Relaxed surfaces of LaRhI (P-3m1)

Miller indices refer to the conventional cell with roughly a = 4.4 Å, c = 11.9 Å. A slab's termination, or an adsorbate's site, needn't be the most stable one. Unless it was free, the lattice is the bulk crystal's, which may come from another functional.

A (0001) slab (2 I, 2 La and 2 Rh atoms), relaxed in RPBE:
6
Lattice="4.3733 0 0 -2.1867 3.7874 0 0 0 23.7655" pbc="T T F"
I 0 2.525 7.739
La 0 0 9.964
Rh 2.187 1.262 11.85
Rh 0 2.525 11.916
La 0 0 13.802
I 2.187 1.262 16.027

A (0001) slab with O added as an adsorbate (6 I, 6 La, 1 O and 6 Rh atoms), relaxed in RPBE with the first 12 atoms held:
19
Lattice="0 7.5748 0 -6.56 3.7874 0 0 0 23.7655" pbc="T T F"
I -4.373 2.525 6.489
I 0 2.525 6.489
I -2.187 6.312 6.489
La 0 0 8.714
La -2.187 3.787 8.714
La -4.373 7.575 8.714
Rh -2.187 1.262 10.6
Rh -4.373 5.05 10.6
Rh 0 5.05 10.6
Rh -4.373 2.525 10.666
Rh 0 2.525 10.666
Rh -2.187 6.312 10.666
O -4.373 2.525 12.809
La -6.406 3.698 12.775
La -2.341 3.698 12.775
La -4.373 7.753 12.775
I -2.011 1.161 14.964
I -0.176 4.948 14.964
I -4.373 5.253 14.964

A (0001) slab with CO added as an adsorbate (1 C, 6 I, 6 La, 1 O and 6 Rh atoms), relaxed in RPBE with the first 12 atoms held:
20
Lattice="0 7.5748 0 -6.56 3.7874 0 0 0 23.7655" pbc="T T F"
I -4.373 2.525 6.489
I 0 2.525 6.489
I -2.187 6.312 6.489
La 0 0 8.714
La -2.187 3.787 8.714
La -4.373 7.575 8.714
Rh -2.187 1.262 10.6
Rh -4.373 5.05 10.6
Rh 0 5.05 10.6
Rh -4.373 2.525 10.666
Rh 0 2.525 10.666
Rh -2.187 6.312 10.666
La 0 0 12.551
La -2.187 3.788 12.551
La -4.373 7.575 12.551
I -2.186 1.263 14.777
I -4.373 5.05 14.776
I 0 5.05 14.777
O -5.091 4.925 19.186
C -4.717 4.066 19.835

A (0001) slab with N added as an adsorbate (6 I, 6 La, 1 N and 6 Rh atoms), relaxed in RPBE with the first 12 atoms held:
19
Lattice="0 7.5748 0 -6.56 3.7874 0 0 0 23.7655" pbc="T T F"
I -4.373 2.525 6.489
I 0 2.525 6.489
I -2.187 6.312 6.489
La 0 0 8.714
La -2.187 3.787 8.714
La -4.373 7.575 8.714
Rh -2.187 1.262 10.6
Rh -4.373 5.05 10.6
Rh 0 5.05 10.6
Rh -4.373 2.525 10.666
Rh 0 2.525 10.666
Rh -2.187 6.312 10.666
N -2.187 6.313 12.643
La -2.187 3.978 12.825
La -4.209 7.48 12.825
La -0.165 7.48 12.825
I -2.187 1.424 15.013
I -4.513 4.97 15.013
I -6.421 8.757 15.014

A (0001) slab with C added as an adsorbate (1 C, 6 I, 6 La and 6 Rh atoms), relaxed in RPBE with the first 12 atoms held:
19
Lattice="0 7.5748 0 -6.56 3.7874 0 0 0 23.7655" pbc="T T F"
I -4.373 2.525 6.489
I 0 2.525 6.489
I -2.187 6.312 6.489
La 0 0 8.714
La -2.187 3.787 8.714
La -4.373 7.575 8.714
Rh -2.187 1.262 10.6
Rh -4.373 5.05 10.6
Rh 0 5.05 10.6
Rh -4.373 2.525 10.666
Rh 0 2.525 10.666
Rh -2.187 6.312 10.666
C -1.084 5.676 12.028
La -4.308 7.537 12.621
La -2.118 3.63 12.846
La -6.389 3.807 12.846
I -4.204 5.056 14.995
I -6.291 8.682 15.032
I -2.107 8.687 14.995

A (0001) slab (6 I, 6 La and 6 Rh atoms), relaxed in RPBE with the first 12 atoms held:
18
Lattice="0 7.5748 0 -6.56 3.7874 0 0 0 23.7655" pbc="T T F"
I -4.373 2.525 6.489
I 0 2.525 6.489
I -2.187 6.312 6.489
La 0 0 8.714
La -2.187 3.787 8.714
La -4.373 7.575 8.714
Rh -2.187 1.262 10.6
Rh -4.373 5.05 10.6
Rh 0 5.05 10.6
Rh -4.373 2.525 10.666
Rh 0 2.525 10.666
Rh -2.187 6.312 10.666
La -4.372 7.574 12.546
La -0.001 0.007 12.552
La -2.193 3.784 12.552
I -2.183 1.268 14.774
I -4.376 5.044 14.774
I -6.557 8.835 14.766

A (11-22) slab (12 I, 12 La and 12 Rh atoms), relaxed in r2SCAN+D4:
36
Lattice="7.5748 0 0 0 12.3454 0 0 0 28.7243" pbc="T T F"
I 3.452 9.351 7.367
La 7.516 9.109 8.732
I 4.167 0.994 8.977
Rh 5.451 10.366 9.083
Rh 2.183 11.404 9.498
I 6.316 6.219 9.728
La 0.112 0.213 10.079
La 3.76 8.382 10.559
Rh 1.289 9.791 11.311
Rh 6.316 10.261 11.509
I 2.557 5.496 11.716
La 3.851 11.832 11.938
La 7.543 7.48 12.641
I 1.288 1.533 12.808
Rh 5.036 9.214 13.357
Rh 2.548 9.292 13.39
I 6.308 4.644 13.927
La 0.049 11.031 14.078
La 3.738 6.689 14.646
I 5.054 0.73 14.797
Rh 1.24 8.427 15.334
Rh 6.327 8.505 15.367
I 2.499 3.841 15.917
La 3.819 10.239 16.083
La 7.511 5.887 16.787
I 1.231 12.224 17.009
Rh 5.047 7.458 17.215
Rh 2.498 7.928 17.413
La 0.027 9.337 18.166
La 3.675 5.161 18.645
I 5.046 11.5 18.997
Rh 1.605 6.315 19.226
Rh 5.911 7.354 19.641
I 7.196 4.38 19.748
La 3.846 8.611 19.993
I 0.335 8.368 21.357

A (01-11) slab (10 I, 10 La and 10 Rh atoms), relaxed in r2SCAN+D4:
30
Lattice="4.3733 0 0 -2.1867 12.1502 0 0 0 34.9506" pbc="T T F"
I 0 2.885 6.851
Rh 0 1.324 9.093
La 2.187 2.986 9.426
La 0 11.832 10.943
I 2.187 5.743 11.206
Rh 0 1.661 11.597
I 2.187 9.865 12.51
Rh 2.187 1.902 12.764
La 0 4.159 13.306
La 0 0.539 14.479
I 0 7.016 14.982
Rh 2.187 2.804 15.088
Rh 0 3.115 16.292
I 0 11.019 16.344
La 2.187 5.335 16.891
La 2.187 1.749 18.059
I 2.187 8.215 18.607
Rh 0 3.968 18.659
Rh 2.187 4.279 19.862
I 0 0.068 19.969
La 0 6.545 20.471
La 0 2.924 21.644
Rh 2.187 5.181 22.187
I 0 9.368 22.44
Rh 0 5.422 23.354
I 2.187 1.341 23.744
La 2.187 7.402 24.008
La 2.187 4.098 25.525
Rh 0 5.76 25.858
I 0 4.199 28.1

A (10-11) slab (10 I, 10 La and 10 Rh atoms), relaxed in r2SCAN+D4:
30
Lattice="4.3733 0 0 2.1867 12.1502 0 0 0 32.4579" pbc="T T F"
I 2.187 1.442 7.533
Rh 4.373 10.963 8.308
I 4.373 5.898 8.685
La 2.187 8.435 8.724
La 2.187 12.025 9.568
Rh 4.373 9.57 10.419
Rh 2.187 9.012 11.491
La 4.373 6.889 11.987
I 2.187 4.405 12.422
I 4.373 0.787 12.706
La 4.373 10.443 13.325
Rh 2.187 8.274 13.877
Rh 4.373 7.804 15.027
La 2.187 5.667 15.561
I 4.373 3.185 16.058
I 4.373 11.67 16.399
La 2.187 9.189 16.897
Rh 4.373 7.052 17.431
Rh 2.187 6.581 18.581
La 4.373 4.412 19.133
I 2.187 1.919 19.752
I 2.187 10.451 20.036
La 4.373 7.967 20.471
Rh 2.187 5.843 20.967
Rh 4.373 5.286 22.039
La 2.187 2.831 22.89
La 2.187 6.421 23.734
I 4.373 8.958 23.773
Rh 4.373 3.892 24.15
I 4.373 1.264 24.925

A (01-12) slab (10 I, 10 La and 10 Rh atoms), relaxed in r2SCAN+D4:
30
Lattice="4.3733 0 0 0 13.808 0 0 0 34.8467" pbc="T T F"
I 0 2.756 7.362
La 2.187 3.565 9.813
Rh 0 1.871 9.941
I 2.187 6.692 10.808
La 2.187 0.774 12.145
Rh 0 2.863 12.265
La 0 5.707 13.242
Rh 2.187 3.392 13.327
I 0 8.918 14.077
I 0 13.121 14.184
La 0 2.535 15.347
Rh 2.187 4.878 15.328
Rh 0 5.503 16.4
La 2.187 7.803 16.381
I 2.187 11.045 17.247
I 2.187 1.421 17.599
Rh 0 6.963 18.447
La 2.187 4.663 18.465
Rh 2.187 7.588 19.518
La 0 9.931 19.5
I 0 13.154 20.663
I 0 3.548 20.769
Rh 2.187 9.075 21.52
La 0 6.759 21.605
Rh 0 9.603 22.582
La 2.187 11.693 22.701
I 2.187 5.774 24.039
Rh 0 10.595 24.905
La 2.187 8.902 25.034
I 0 9.71 27.485

A (0001) slab with H added as an adsorbate (1 H, 6 I, 6 La and 6 Rh atoms), relaxed in RPBE with the first 12 atoms held:
19
Lattice="0 7.5748 0 -6.56 3.7874 0 0 0 23.7655" pbc="T T F"
I -4.373 2.525 6.489
I 0 2.525 6.489
I -2.187 6.312 6.489
La 0 0 8.714
La -2.187 3.787 8.714
La -4.373 7.575 8.714
Rh -2.187 1.262 10.6
Rh -4.373 5.05 10.6
Rh 0 5.05 10.6
Rh -4.373 2.525 10.666
Rh 0 2.525 10.666
Rh -2.187 6.312 10.666
H -4.373 2.525 12.349
La -0.013 0.008 12.599
La -2.173 3.795 12.599
La -4.373 7.559 12.599
I -2.162 1.248 14.834
I -0.024 5.036 14.834
I -4.373 5.078 14.834

A (0001) slab (2 I, 2 La and 2 Rh atoms), relaxed in RPBE:
6
Lattice="4.3645 0 0 -2.1822 3.7798 0 0 0 23.7515" pbc="T T F"
I 0 2.52 7.725
La 0 0 9.954
Rh 2.182 1.26 11.843
Rh 0 2.52 11.909
La 0 0 13.798
I 2.182 1.26 16.027

A (0001) slab with O added as an adsorbate (6 I, 6 La, 1 O and 6 Rh atoms), relaxed in RPBE with the first 12 atoms held:
19
Lattice="0 7.5595 0 -6.5467 3.7798 0 0 0 23.7515" pbc="T T F"
I -4.364 2.52 6.475
I 0 2.52 6.475
I -2.182 6.3 6.475
La 0 0 8.704
La -2.182 3.78 8.704
La -4.364 7.56 8.704
Rh -2.182 1.26 10.593
Rh -4.364 5.04 10.593
Rh 0 5.04 10.593
Rh -4.364 2.52 10.659
Rh 0 2.52 10.659
Rh -2.182 6.3 10.659
O -4.364 2.52 12.809
La -6.395 3.692 12.772
La -2.334 3.692 12.772
La -4.364 7.735 12.772
I -2.008 1.159 14.965
I -0.175 4.939 14.965
I -4.364 5.241 14.965

A (0001) slab with CO added as an adsorbate (1 C, 6 I, 6 La, 1 O and 6 Rh atoms), relaxed in RPBE with the first 12 atoms held:
20
Lattice="0 7.5595 0 -6.5467 3.7798 0 0 0 23.7515" pbc="T T F"
I -4.364 2.52 6.475
I 0 2.52 6.475
I -2.182 6.3 6.475
La 0 0 8.704
La -2.182 3.78 8.704
La -4.364 7.56 8.704
Rh -2.182 1.26 10.593
Rh -4.364 5.04 10.593
Rh 0 5.04 10.593
Rh -4.364 2.52 10.659
Rh 0 2.52 10.659
Rh -2.182 6.3 10.659
La 0 -0.001 12.547
La -2.181 3.779 12.547
La -4.365 7.56 12.547
I -2.182 1.26 14.777
I -4.364 5.039 14.776
I 0 5.04 14.776
O -6.143 6.863 18.944
C -5.57 5.984 19.39

A (0001) slab (2 I, 2 La and 2 Rh atoms), relaxed in r2SCAN+rVV10:
6
Lattice="4.3645 0 0 -2.1822 3.7798 0 0 0 23.7101" pbc="T T F"
I 0 2.52 7.815
La 0 0 9.981
Rh 2.182 1.26 11.817
Rh 0 2.52 11.894
La 0 0 13.729
I 2.182 1.26 15.896
